Relaxed structures from a DFT study of these cases:
- HfCl4 adsorbed on a full inhibitor layer of (dimethylamino)trimethylsilane (bound by SiMe3(NMe2) + H* → SiC3H9* + C2H7N; 3.0 per nm²) on hydroxylated monoclinic ZrO2(-111), with 4.5 bridging OH per nm²
- the reaction O-[C3H9Si]* + HfCl4 → O-HfCl3* + [C3H9Si]Cl at a full inhibitor layer of (dimethylamino)trimethylsilane (bound by SiMe3(NMe2) + H* → SiC3H9* + C2H7N; 3.0 per nm²) on hydroxylated monoclinic ZrO2(-111), with 4.5 bridging OH per nm²
- the reaction O-H* + HfCl4 → O-HfCl3* + HCl at a full inhibitor layer of (dimethylamino)trimethylsilane (bound by SiMe3(NMe2) + H* → SiC3H9* + C2H7N; 3.0 per nm²) on hydroxylated monoclinic ZrO2(-111), with 4.5 bridging OH per nm²
- HfCl4 adsorbed on a full inhibitor layer of (dimethylamino)trimethylsilane (bound by SiMe3(NMe2) + H* → SiC3H9* + C2H7N; 3.0 per nm²), less one molecule per cell, on hydroxylated monoclinic ZrO2(-111), with 4.5 bridging OH per nm²
- the reaction O-H* + HfCl4 → O-HfCl3* + HCl at a full inhibitor layer of (dimethylamino)trimethylsilane (bound by SiMe3(NMe2) + H* → SiC3H9* + C2H7N; 3.0 per nm²), less one molecule per cell, on hydroxylated monoclinic ZrO2(-111), with 4.5 bridging OH per nm²
- the reaction O-[C3H9Si]* + HfCl4 → O-HfCl3* + [C3H9Si]Cl at a full inhibitor layer of (dimethylamino)trimethylsilane (bound by SiMe3(NMe2) + H* → SiC3H9* + C2H7N; 3.0 per nm²), less one molecule per cell, on hydroxylated monoclinic ZrO2(-111), with 4.5 bridging OH per nm²

They can include metastable forms and reference structures, such as a clean host or a free molecule. Learned potentials proposed many of the starting structures, and made any amorphous part.

A slab (C12Cl4H44HfO78Si4Zr36), relaxed in r2SCAN+rVV10 with the first 45 atoms held:
179
Lattice="11.9703 0 0 -4.9808 11.1149 0 0 0 30" pbc="T T F"
H 0.136 2.003 6.001
H 6.455 5.707 6.001
H 0.808 9.414 6
H 7.439 2.711 6.131
H 1.79 6.416 6.131
H -3.862 10.115 6.135
O -0.314 2.757 6.399
O 6.005 6.461 6.4
O 0.357 10.167 6.4
O 7.946 3.331 6.665
O 2.297 7.037 6.664
O -3.355 10.739 6.665
O 10.665 0.424 7.316
O 5.014 4.129 7.315
O -0.636 7.834 7.316
O 4.149 0.677 7.63
O 8.146 0.699 7.563
Zr 9.684 2.355 7.648
O -1.501 4.382 7.631
O 2.496 4.404 7.561
Zr 4.033 6.059 7.648
O -3.155 8.109 7.562
O 4.819 8.087 7.63
Zr -1.617 9.764 7.648
Zr 3.741 2.632 8.046
Zr -1.91 6.337 8.046
Zr 4.411 10.042 8.046
Zr 6.226 0.108 8.101
Zr 0.575 3.813 8.1
Zr 6.894 7.518 8.101
O 1.751 2.014 8.175
O 8.07 5.719 8.178
O 2.42 9.424 8.178
Zr 0.501 0.4 8.405
Zr 6.821 4.106 8.405
Zr 1.17 7.811 8.405
O 5.89 2.14 8.743
O 0.24 5.845 8.743
O 6.559 9.55 8.743
O -0.659 2.231 9.026
O 5.661 5.936 9.027
O 0.01 9.641 9.027
O 8.57 3.07 9.241
O 2.919 6.775 9.241
O -2.731 10.48 9.241
O 3.792 3.033 9.985
O -1.861 6.715 9.992
O 4.478 10.438 9.985
O 6.681 0.18 10.306
O 1.025 3.89 10.304
O 7.354 7.599 10.317
O 0.25 0.314 10.545
O 6.57 4.029 10.536
O 0.91 7.727 10.542
Zr 5.552 2.038 10.85
Zr -0.098 5.734 10.857
Zr 6.224 9.439 10.859
O 4.251 0.476 11.029
O -1.407 4.165 11.048
O 4.911 7.875 11.017
Zr -0.253 2.323 11.143
Zr 6.049 6.039 11.129
Zr 0.395 9.741 11.154
Zr 8.62 3.538 11.273
Zr 2.959 7.252 11.272
Zr -2.677 10.973 11.259
O 4.104 5.456 11.436
O -1.564 9.143 11.41
O 9.765 1.722 11.451
Zr 8.427 0.157 11.571
Zr 2.767 3.883 11.597
Zr -2.868 7.569 11.598
O 1.819 1.882 11.891
O 8.105 5.559 11.907
O 2.459 9.279 11.89
O 7.301 1.985 12.064
O 1.643 5.697 12.073
O -3.993 9.399 12.107
O 4.569 2.996 12.428
O -1.114 6.625 12.461
O 5.179 10.262 12.454
O -0.14 2.881 13.131
O 6.163 6.607 13.15
O 0.43 10.187 13.167
O -2.284 11.081 13.4
O 8.931 3.625 13.466
O 3.293 7.342 13.466
O 8.132 0.058 13.687
O 2.478 3.79 13.723
O -3.185 7.478 13.723
O 0.193 0.233 14.017
Zr 2.189 9.187 14.033
Zr 1.569 1.747 14.073
Zr 7.865 5.469 14.056
O 0.901 7.627 14.315
Zr -3.557 9.54 14.315
Zr 7.703 2.009 14.378
Zr 4.583 3.328 14.382
Zr 2.081 5.799 14.425
Zr -1.092 7.009 14.424
Zr 5.249 10.741 14.393
O 5.701 1.473 14.474
O 6.619 3.869 14.463
Zr -1.227 3.586 14.618
O 0.098 5.203 14.663
Zr 5.09 7.308 14.658
Zr -0.626 11.006 14.718
O 6.507 8.987 14.83
O 9.843 1.656 14.882
O 4.192 5.38 14.887
O -1.512 8.999 14.92
O 3.356 1.829 15.143
O -2.361 5.407 15.14
O 4 9.127 15.091
O 0.423 2.622 15.7
O 6.734 6.287 15.726
O 1.159 10.146 15.691
O -3.045 10.843 15.923
H 1.664 10.877 16.098
H 0.942 3.129 16.333
O 7.621 1.521 16.37
O 2.121 6.182 16.409
H -0.591 7.866 16.79
H 10.726 0.24 16.97
H -0.993 6.107 16.962
H 6.13 3.353 17.052
H 4.54 4.202 17.07
H 9.224 3.858 17.168
H 4.37 10.22 17.184
H 10.682 2.839 17.326
Si 6.359 5.859 17.281
H 4.169 7.068 17.265
H 4.585 0.772 17.402
C -0.485 6.965 17.411
C 5.555 4.179 17.482
Si -2.74 10.942 17.529
C 9.834 0.008 17.569
Si 8.647 1.469 17.643
H -0.341 10.118 17.601
C 9.685 3.04 17.731
H 5.503 8.164 17.722
H 2.155 8.957 17.714
H 8.798 6.016 17.765
Si 1.326 6.628 17.763
C 5.118 7.145 17.813
H -3.029 8.525 17.842
C -0.892 11.022 17.864
H 2.068 2.248 17.989
H 0.468 1.494 18.125
C 1.53 1.358 18.328
H -1.02 7.19 18.338
C -3.425 9.412 18.343
H 7.455 9.38 18.268
C 7.885 5.943 18.358
C 1.976 8.222 18.502
H 5.451 3.969 18.553
H 5.224 10.88 18.57
H 0.887 4.356 18.685
H 9.828 3.41 18.75
H 4.221 0.053 18.942
H 4.851 6.993 18.863
H 7.97 5.058 18.99
C 1.441 5.241 19.011
H 7.842 6.838 18.984
H 2.892 8.106 19.081
H 7.071 0.325 19.159
C 7.62 1.271 19.191
H 2.482 4.94 19.167
H 1.213 8.636 19.169
H 6.887 2.075 19.288
H 1.663 1.298 19.413
H -3.158 9.346 19.401
H 1.032 5.541 19.98
H 8.239 1.268 20.092
Cl -1.853 6.482 21.171
Cl 6.619 8.031 21.342
Cl 7.017 4.26 21.584
Hf 7.984 6.306 22.033
Cl 8.171 6.47 24.316

A slab (C12Cl4H44HfO78Si4Zr36), relaxed in r2SCAN+rVV10 with the first 45 atoms held:
179
Lattice="11.9703 0 0 -4.9808 11.1149 0 0 0 30" pbc="T T F"
H 0.136 2.003 6.001
H 6.455 5.707 6.001
H 0.808 9.414 6
H 7.439 2.711 6.131
H 1.79 6.416 6.131
H -3.862 10.115 6.135
O -0.314 2.757 6.399
O 6.005 6.461 6.4
O 0.357 10.167 6.4
O 7.946 3.331 6.665
O 2.297 7.037 6.664
O -3.355 10.739 6.665
O 10.665 0.424 7.316
O 5.014 4.129 7.315
O -0.636 7.834 7.316
O 4.149 0.677 7.63
O 8.146 0.699 7.563
Zr 9.684 2.355 7.648
O -1.501 4.382 7.631
O 2.496 4.404 7.561
Zr 4.033 6.059 7.648
O -3.155 8.109 7.562
O 4.819 8.087 7.63
Zr -1.617 9.764 7.648
Zr 3.741 2.632 8.046
Zr -1.91 6.337 8.046
Zr 4.411 10.042 8.046
Zr 6.226 0.108 8.101
Zr 0.575 3.813 8.1
Zr 6.894 7.518 8.101
O 1.751 2.014 8.175
O 8.07 5.719 8.178
O 2.42 9.424 8.178
Zr 0.501 0.4 8.405
Zr 6.821 4.106 8.405
Zr 1.17 7.811 8.405
O 5.89 2.14 8.743
O 0.24 5.845 8.743
O 6.559 9.55 8.743
O -0.659 2.231 9.026
O 5.661 5.936 9.027
O 0.01 9.641 9.027
O 8.57 3.07 9.241
O 2.919 6.775 9.241
O -2.731 10.48 9.241
O 3.792 3.032 9.985
O -1.861 6.713 9.992
O 4.479 10.436 9.985
O 6.681 0.179 10.306
O 1.025 3.89 10.304
O 7.354 7.599 10.317
O 0.25 0.314 10.545
O 6.569 4.029 10.536
O 0.91 7.726 10.542
Zr 5.551 2.039 10.85
Zr -0.098 5.734 10.857
Zr 6.223 9.439 10.858
O 4.251 0.476 11.029
O 4.911 7.874 11.019
Zr -0.254 2.322 11.144
O -1.407 4.165 11.05
Zr 6.048 6.039 11.131
Zr 0.395 9.74 11.154
Zr 8.619 3.538 11.272
Zr 2.959 7.25 11.274
Zr -2.677 10.975 11.258
O 4.103 5.456 11.436
O -1.565 9.143 11.407
O 9.764 1.721 11.45
Zr 8.426 0.155 11.571
Zr 2.765 3.882 11.599
Zr -2.867 7.568 11.597
O 1.819 1.883 11.892
O 8.103 5.56 11.908
O 2.458 9.277 11.891
O 7.302 1.984 12.064
O 1.642 5.697 12.075
O -3.994 9.4 12.107
O 4.568 2.998 12.428
O -1.112 6.629 12.46
O 5.178 10.261 12.454
O -0.14 2.878 13.132
O 6.16 6.605 13.155
O 0.427 10.181 13.167
O -2.283 11.082 13.395
O 8.928 3.626 13.465
O 3.291 7.341 13.47
O 8.13 0.055 13.686
O 2.477 3.789 13.725
O -3.187 7.477 13.72
O 0.19 0.232 14.014
Zr 2.187 9.186 14.035
Zr 1.568 1.743 14.079
Zr 7.861 5.47 14.059
O 0.901 7.626 14.328
Zr -3.559 9.538 14.306
Zr 7.7 2.009 14.372
Zr 4.583 3.328 14.383
Zr 2.079 5.797 14.428
Zr -1.094 7.008 14.423
Zr 5.247 10.74 14.393
O 5.699 1.472 14.463
O 6.618 3.869 14.466
Zr -1.229 3.586 14.615
O 0.095 5.201 14.655
Zr 5.091 7.305 14.665
Zr -0.628 11.006 14.715
O 6.507 8.987 14.831
O 9.838 1.655 14.877
O 4.189 5.382 14.891
O -1.518 8.998 14.919
O 3.36 1.832 15.146
O -2.362 5.409 15.137
O 3.999 9.126 15.094
O 0.419 2.623 15.703
O 6.738 6.288 15.738
O 1.156 10.151 15.692
O -3.035 10.863 15.901
H 1.662 10.884 16.094
H 0.939 3.146 16.322
O 7.61 1.515 16.363
O 2.102 6.148 16.42
H -0.605 7.86 16.793
H 10.735 0.284 16.953
H 6.131 3.355 17.047
H 4.542 4.206 17.042
H -1.027 6.107 16.965
H 9.195 3.867 17.133
H 4.396 10.238 17.168
H 10.664 2.865 17.316
Si 6.36 5.86 17.296
H 4.16 7.06 17.255
C -0.506 6.958 17.413
H 4.588 0.712 17.469
C 5.549 4.178 17.473
Si -2.751 10.928 17.512
C 9.847 0.034 17.552
Si 8.642 1.478 17.632
H -0.367 10.053 17.592
C 9.661 3.061 17.709
H -3.158 8.52 17.743
H 2.128 8.929 17.723
H 8.784 6.001 17.83
Si 1.301 6.6 17.768
C 5.1 7.135 17.817
H 5.476 8.159 17.751
H 2.108 2.237 17.919
C -0.91 10.952 17.886
H 0.499 1.521 18.143
H 7.369 9.43 18.19
C 1.567 1.368 18.306
H -1.039 7.191 18.341
C -3.512 9.407 18.276
C 7.86 5.935 18.407
H 5.423 3.959 18.539
C 1.961 8.188 18.511
H 5.241 10.91 18.552
H 9.791 3.445 18.724
H 0.837 4.325 18.67
H 4.818 6.961 18.859
H 7.924 5.049 19.042
C 1.385 5.207 19.015
H -0.8 11.048 18.972
H 7.05 0.334 19.129
H 7.812 6.812 19.054
H 2.887 8.071 19.073
C 7.618 1.268 19.18
H 2.42 4.901 19.195
H 1.209 8.601 19.191
H 6.9 2.083 19.298
H -3.255 9.28 19.331
H 1.751 1.339 19.383
H 0.952 5.503 19.975
H 8.241 1.233 20.077
Cl 5.682 9.385 20.984
Cl -0.858 2.008 21.099
Cl -2.959 10.848 21.974
Hf 11.708 0.009 22.072
Cl 11.049 0.015 24.274

A slab (C12Cl4H44HfO78Si4Zr36), relaxed in r2SCAN+rVV10 with the first 45 atoms held:
179
Lattice="11.9703 0 0 -4.9808 11.1149 0 0 0 30" pbc="T T F"
H 0.136 2.003 6.001
H 6.455 5.707 6.001
H 0.808 9.414 6
H 7.439 2.711 6.131
H 1.79 6.416 6.131
H -3.862 10.115 6.135
O -0.314 2.757 6.399
O 6.005 6.461 6.4
O 0.357 10.167 6.4
O 7.946 3.331 6.665
O 2.297 7.037 6.664
O -3.355 10.739 6.665
O 10.665 0.424 7.316
O 5.014 4.129 7.315
O -0.636 7.834 7.316
O 4.149 0.677 7.63
O 8.146 0.699 7.563
Zr 9.684 2.355 7.648
O -1.501 4.382 7.631
O 2.496 4.404 7.561
Zr 4.033 6.059 7.648
O -3.155 8.109 7.562
O 4.819 8.087 7.63
Zr -1.617 9.764 7.648
Zr 3.741 2.632 8.046
Zr -1.91 6.337 8.046
Zr 4.411 10.042 8.046
Zr 6.226 0.108 8.101
Zr 0.575 3.813 8.1
Zr 6.894 7.518 8.101
O 1.751 2.014 8.175
O 8.07 5.719 8.178
O 2.42 9.424 8.178
Zr 0.501 0.4 8.405
Zr 6.821 4.106 8.405
Zr 1.17 7.811 8.405
O 5.89 2.14 8.743
O 0.24 5.845 8.743
O 6.559 9.55 8.743
O -0.659 2.231 9.026
O 5.661 5.936 9.027
O 0.01 9.641 9.027
O 8.57 3.07 9.241
O 2.919 6.775 9.241
O -2.731 10.48 9.241
O 3.793 3.032 9.985
O -1.862 6.712 9.992
O 4.477 10.433 9.987
O 6.682 0.178 10.307
O 1.024 3.891 10.303
O 7.354 7.6 10.318
O 0.249 0.314 10.545
O 6.569 4.028 10.536
O 0.91 7.728 10.542
Zr 5.552 2.038 10.85
Zr -0.098 5.735 10.856
Zr 6.223 9.439 10.859
O 4.251 0.475 11.029
O 4.912 7.875 11.023
Zr -0.255 2.323 11.142
O -1.407 4.164 11.053
Zr 6.048 6.039 11.13
Zr 0.395 9.741 11.156
Zr 8.619 3.535 11.273
Zr 2.958 7.251 11.274
Zr -2.677 10.974 11.257
O 9.763 1.72 11.449
O 4.103 5.457 11.437
O -1.566 9.143 11.408
Zr 8.426 0.155 11.574
Zr 2.766 3.883 11.596
Zr -2.868 7.568 11.598
O 1.818 1.884 11.888
O 8.103 5.558 11.908
O 2.458 9.276 11.894
O 7.301 1.983 12.065
O 1.642 5.698 12.073
O -3.994 9.401 12.11
O 4.569 2.998 12.428
O -1.115 6.627 12.459
O 5.182 10.265 12.457
O -0.143 2.869 13.133
O 6.159 6.6 13.156
O 0.427 10.183 13.17
O -2.286 11.086 13.393
O 8.927 3.62 13.466
O 3.291 7.34 13.472
O 8.128 0.053 13.689
O 2.477 3.791 13.721
O -3.191 7.472 13.72
O 0.196 0.229 14.038
Zr 2.182 9.187 14.04
Zr 1.57 1.747 14.073
Zr 7.861 5.467 14.057
O 0.901 7.622 14.328
Zr -3.557 9.537 14.307
Zr 7.698 2.006 14.38
Zr 4.584 3.328 14.382
Zr 2.079 5.796 14.428
Zr -1.096 7.004 14.422
Zr 5.247 10.737 14.397
O 5.698 1.47 14.469
O 6.618 3.867 14.47
Zr -1.229 3.582 14.617
O 0.094 5.197 14.649
Zr 5.089 7.304 14.664
Zr -0.638 11.007 14.72
O 6.509 8.984 14.835
O 9.839 1.65 14.881
O 4.189 5.381 14.895
O -1.515 8.994 14.899
O 3.358 1.837 15.145
O -2.364 5.404 15.137
O 3.998 9.125 15.097
O 0.426 2.624 15.698
O 6.737 6.288 15.737
O 1.14 10.146 15.702
O -2.987 10.851 15.908
H 1.647 10.875 16.107
H 0.945 3.138 16.326
O 7.612 1.515 16.372
O 2.103 6.143 16.422
H -0.562 7.9 16.731
H -1.028 6.151 16.899
H 10.713 0.233 16.969
H 6.149 3.346 17.067
H 9.218 3.852 17.143
H 4.562 4.197 17.063
H 4.359 10.214 17.202
H 10.677 2.829 17.281
Si 6.373 5.857 17.295
H 4.163 7.017 17.301
C -0.505 6.997 17.355
H 4.568 0.703 17.545
C 5.572 4.174 17.489
Si -2.77 10.933 17.531
C 9.825 0.006 17.575
Si 8.644 1.471 17.641
H -0.398 10.044 17.649
C 9.689 3.038 17.703
H 5.473 8.153 17.726
H 8.816 5.952 17.784
Si 1.283 6.601 17.757
C 5.117 7.126 17.834
H 2.166 8.911 17.755
H -3.109 8.526 17.874
C -0.939 10.943 17.95
H 2.082 2.246 17.975
H 7.332 9.398 17.998
H 0.464 1.527 18.092
C 1.521 1.369 18.31
H -1.058 7.242 18.265
C -3.581 9.427 18.273
C 7.9 5.935 18.376
C 1.958 8.167 18.53
H 5.45 3.966 18.558
H 0.749 4.332 18.635
H 5.224 10.89 18.576
H 9.851 3.414 18.716
H 4.872 6.981 18.891
H 7.942 5.068 19.04
C 1.302 5.203 18.999
H 7.876 6.847 18.976
H -0.839 11.026 19.037
H 2.864 8.021 19.118
H 7.019 0.387 19.151
C 7.629 1.293 19.201
H 2.323 4.878 19.22
H 1.196 8.59 19.192
H 6.953 2.14 19.341
H 1.638 1.31 19.396
H -3.511 9.391 19.363
H 0.839 5.51 19.941
H 8.264 1.22 20.087
Cl -1.637 7.557 21.005
Cl 9.14 3.984 21.526
Cl 6.633 6.864 21.675
Hf 8.805 6.198 22.071
Cl -2.795 6.402 24.328

A slab (C12H44O78Si4Zr36), relaxed in r2SCAN+rVV10 with the first 45 atoms held:
174
Lattice="11.9703 0 0 -4.9808 11.1149 0 0 0 27.5" pbc="T T F"
H 0.136 2.003 6.001
H 6.455 5.707 6.001
H 0.808 9.414 6
H 7.439 2.711 6.131
H 1.79 6.416 6.131
H -3.862 10.115 6.135
O -0.314 2.757 6.399
O 6.005 6.461 6.4
O 0.357 10.167 6.4
O 7.946 3.331 6.665
O 2.297 7.037 6.664
O -3.355 10.739 6.665
O 10.665 0.424 7.316
O 5.014 4.129 7.315
O -0.636 7.834 7.316
O 4.149 0.677 7.63
O 8.146 0.699 7.563
Zr 9.684 2.355 7.648
O -1.501 4.382 7.631
O 2.496 4.404 7.561
Zr 4.033 6.059 7.648
O -3.155 8.109 7.562
O 4.819 8.087 7.63
Zr -1.617 9.764 7.647
Zr 3.741 2.632 8.046
Zr -1.91 6.337 8.046
Zr 4.411 10.042 8.046
Zr 6.226 0.108 8.101
Zr 0.575 3.813 8.1
Zr 6.894 7.518 8.101
O 1.751 2.014 8.175
O 8.07 5.719 8.178
O 2.42 9.424 8.178
Zr 0.501 0.4 8.405
Zr 6.821 4.106 8.405
Zr 1.17 7.811 8.405
O 5.89 2.14 8.743
O 0.24 5.845 8.743
O 6.559 9.55 8.743
O -0.659 2.231 9.026
O 5.661 5.936 9.027
O 0.01 9.641 9.027
O 8.57 3.07 9.241
O 2.919 6.775 9.241
O -2.731 10.48 9.241
O 3.793 3.03 9.98
O -1.866 6.706 9.993
O 4.471 10.424 9.995
O 6.681 0.171 10.311
O 1.022 3.891 10.3
O 7.356 7.601 10.32
O 0.249 0.308 10.545
O 6.567 4.025 10.535
O 0.915 7.734 10.542
Zr 5.556 2.034 10.85
Zr -0.099 5.735 10.853
Zr 6.224 9.439 10.861
O 4.253 0.471 11.046
O 4.913 7.881 11.03
Zr -0.259 2.322 11.133
O -1.403 4.162 11.072
Zr 6.053 6.035 11.129
Zr 0.396 9.739 11.166
Zr 8.616 3.524 11.277
Zr 2.959 7.258 11.276
Zr -2.676 10.963 11.254
O 9.757 1.714 11.428
O 4.105 5.461 11.434
O -1.571 9.14 11.393
Zr 8.422 0.156 11.591
Zr 2.772 3.891 11.579
Zr -2.868 7.565 11.604
O 1.814 1.881 11.876
O 8.111 5.543 11.907
O 2.461 9.278 11.915
O 7.297 1.975 12.06
O 1.645 5.705 12.062
O -3.996 9.398 12.129
O 4.561 2.991 12.416
O -1.099 6.647 12.447
O 5.213 10.3 12.472
O -0.181 2.785 13.142
O 6.162 6.606 13.138
O 0.43 10.149 13.189
O -2.309 11.07 13.396
O 8.927 3.579 13.479
O 3.28 7.356 13.48
O 8.119 0.059 13.714
O 2.469 3.791 13.693
O -3.201 7.44 13.72
Zr 1.568 1.76 14.039
Zr 7.859 5.45 14.053
Zr 2.167 9.182 14.064
O 0.247 0.209 14.223
Zr -3.521 9.509 14.329
Zr 7.679 2.01 14.422
Zr 4.575 3.326 14.367
O 6.589 3.869 14.402
Zr 2.08 5.773 14.424
Zr -1.09 6.956 14.416
O 0.926 7.592 14.426
Zr 5.258 10.726 14.415
O 5.687 1.455 14.481
Zr -1.237 3.54 14.638
O 0.084 5.147 14.568
Zr 5.097 7.311 14.646
Zr -0.666 10.996 14.736
O -1.479 8.934 14.799
O 6.522 8.959 14.838
O 4.185 5.388 14.86
O 9.831 1.605 14.961
O 3.339 1.831 15.098
O -2.367 5.361 15.137
O 4.002 9.144 15.111
O 0.476 2.653 15.715
O 6.728 6.27 15.706
O 1.074 10.135 15.771
O -2.684 10.703 15.99
H 0.996 3.302 16.205
H 1.593 10.831 16.205
O 7.535 1.865 16.438
O 2.044 5.85 16.445
H -0.576 7.67 16.844
H -1.147 5.95 16.885
H 5.912 3.503 17.073
H 4.386 4.465 17.058
H -0.22 0.59 17.223
H 9.605 3.8 17.226
H 4.123 7.247 17.212
Si 6.298 5.97 17.276
H 4.283 10.578 17.297
H 10.733 2.426 17.365
C -0.566 6.718 17.397
H 5.503 8.349 17.441
C 5.38 4.359 17.502
H 2.538 2.393 17.572
Si -2.87 11.031 17.59
C 5.109 7.359 17.681
Si 8.363 1.758 17.843
C 9.857 2.9 17.807
Si 1.198 6.224 17.789
H 4.016 1.492 17.861
H 6.847 10.059 17.877
H 2.091 8.514 17.968
C -4.698 11.063 17.952
C 2.943 1.518 18.079
H 8.538 5.337 18.158
H 8.27 7.075 18.226
C 3.832 11.085 18.152
H -1.1 6.93 18.327
C 7.793 6.104 18.372
H -2.471 8.726 18.448
H -0.971 9.645 18.381
H 2.923 10.528 18.402
H 0.677 3.881 18.493
H 5.234 4.138 18.563
C -2.037 9.711 18.618
C 1.88 7.716 18.685
H 10.135 3.251 18.805
H 4.903 7.355 18.754
H 0.055 0.332 18.949
C 1.182 4.746 18.934
H 4.516 10.979 18.997
H 2.835 1.667 19.158
H 2.2 4.439 19.186
H 6.324 1.825 19.284
C 7.321 2.273 19.311
H 2.784 7.525 19.26
H 7.203 3.355 19.384
H 7.516 6.02 19.427
H 1.118 8.089 19.376
H -2.127 9.937 19.685
H 0.663 4.983 19.868
H 7.812 1.934 20.228

A slab (C12H44O78Si4Zr36), relaxed in r2SCAN+rVV10 with the first 45 atoms held:
174
Lattice="11.9703 0 0 -4.9808 11.1149 0 0 0 27.5" pbc="T T F"
H 0.136 2.003 6.001
H 6.455 5.707 6.001
H 0.808 9.414 6
H 7.439 2.711 6.131
H 1.79 6.416 6.131
H -3.862 10.115 6.135
O -0.314 2.757 6.399
O 6.005 6.461 6.4
O 0.357 10.167 6.4
O 7.946 3.331 6.665
O 2.297 7.037 6.664
O -3.355 10.739 6.665
O 10.665 0.424 7.316
O 5.014 4.129 7.315
O -0.636 7.834 7.316
O 4.149 0.677 7.63
O 8.146 0.699 7.563
Zr 9.684 2.355 7.648
O -1.501 4.382 7.631
O 2.496 4.404 7.561
Zr 4.033 6.059 7.648
O -3.155 8.109 7.562
O 4.819 8.087 7.63
Zr -1.617 9.764 7.647
Zr 3.741 2.632 8.046
Zr -1.91 6.337 8.046
Zr 4.411 10.042 8.046
Zr 6.226 0.108 8.101
Zr 0.575 3.813 8.1
Zr 6.894 7.518 8.101
O 1.751 2.014 8.175
O 8.07 5.719 8.178
O 2.42 9.424 8.178
Zr 0.501 0.4 8.405
Zr 6.821 4.106 8.405
Zr 1.17 7.811 8.405
O 5.89 2.14 8.743
O 0.24 5.845 8.743
O 6.559 9.55 8.743
O -0.659 2.231 9.026
O 5.661 5.936 9.027
O 0.01 9.641 9.027
O 8.57 3.07 9.241
O 2.919 6.775 9.241
O -2.731 10.48 9.241
O 3.798 3.031 9.981
O -1.864 6.707 9.991
O 4.467 10.429 9.997
O 6.684 0.173 10.314
O 1.024 3.89 10.299
O 7.354 7.6 10.317
O 0.246 0.309 10.543
O 6.568 4.023 10.536
O 0.918 7.736 10.543
Zr 5.562 2.031 10.853
Zr -0.098 5.734 10.853
Zr 6.215 9.443 10.861
O 4.254 0.471 11.038
O 4.912 7.88 11.027
Zr -0.258 2.321 11.13
O -1.404 4.164 11.073
Zr 6.056 6.032 11.124
Zr 0.395 9.743 11.168
Zr 8.614 3.522 11.281
Zr 2.96 7.259 11.274
Zr -2.675 10.969 11.25
O 9.757 1.716 11.434
O 4.109 5.458 11.438
O -1.569 9.144 11.397
Zr 8.42 0.16 11.608
Zr 2.775 3.884 11.576
Zr -2.867 7.565 11.596
O 1.814 1.881 11.872
O 8.114 5.543 11.91
O 2.457 9.283 11.921
O 7.296 1.976 12.07
O 1.65 5.701 12.059
O -3.994 9.401 12.113
O 4.561 2.97 12.429
O -1.095 6.66 12.441
O 5.198 10.295 12.479
O -0.177 2.79 13.132
O 6.175 6.611 13.125
O 0.436 10.171 13.195
O -2.303 11.081 13.389
O 8.922 3.592 13.487
O 3.279 7.363 13.469
O 8.121 0.07 13.746
O 2.468 3.778 13.688
O -3.2 7.441 13.711
Zr 1.563 1.761 14.041
Zr 7.858 5.461 14.061
Zr 2.17 9.183 14.067
O 0.237 0.216 14.182
Zr -3.526 9.508 14.295
Zr 4.573 3.326 14.378
O 6.58 3.886 14.391
Zr 2.079 5.758 14.402
Zr -1.087 6.965 14.411
O 0.94 7.583 14.44
Zr 5.258 10.734 14.428
Zr 7.69 2.036 14.473
O 0.071 5.155 14.519
O 5.703 1.463 14.567
Zr -1.234 3.555 14.619
Zr 5.099 7.314 14.617
Zr -0.674 10.997 14.744
O 4.183 5.393 14.835
O -1.48 8.945 14.784
O 6.52 8.956 14.798
O 9.847 1.613 14.963
O 3.331 1.825 15.116
O -2.364 5.382 15.149
O 4 9.133 15.135
O 0.462 2.693 15.715
O 6.683 6.305 15.719
O 1.041 10.082 15.772
O -2.749 10.687 15.957
H 1 3.37 16.152
H 1.572 10.694 16.297
O 2.009 5.626 16.414
O 7.641 2.103 16.488
H -0.262 7.796 16.823
H 11.553 0.767 16.928
H -1.086 6.177 16.888
H 5.645 3.614 17.101
H 4.262 4.769 17.146
H 6.487 10.105 17.053
H 3.829 10.432 17.238
Si 6.436 5.95 17.323
C -0.405 6.87 17.395
Si -3.217 10.918 17.515
C 6.887 11.015 17.512
H 10.53 2.444 17.55
C 5.245 4.529 17.557
H 8.505 4.692 17.596
H 4.846 7.905 17.58
H 2.326 2.229 17.662
Si 1.243 6.069 17.785
H 8.78 6.391 17.938
Si 8.185 1.672 17.969
C 8.08 5.568 18.084
C 5.731 7.504 18.088
H 2.529 8.165 18.105
H 6.487 8.289 18.095
H -3.018 8.52 18.132
C 3.337 10.919 18.084
H 3.675 1.218 18.159
C 2.586 1.326 18.212
H 2.342 10.473 18.185
H -0.918 7.161 18.315
C 9.829 2.471 18.387
H 0.4 3.782 18.391
H 6.45 11.094 18.508
H 5.119 4.31 18.621
H -1.585 9.417 18.625
C -2.675 9.465 18.558
H 9.71 3.507 18.705
C 2.24 7.323 18.738
C 0.97 4.577 18.876
H 3.889 10.632 18.983
H 5.964 1.817 19.101
H 3.149 6.882 19.15
H 5.432 7.323 19.124
H 10.309 1.939 19.213
H 1.927 4.153 19.189
H 8.004 5.366 19.155
H 2.322 1.472 19.263
C 6.981 2.153 19.32
H 6.947 3.23 19.488
H 1.656 7.721 19.572
H -3.07 9.534 19.576
H 0.422 4.86 19.78
H 7.289 1.681 20.258
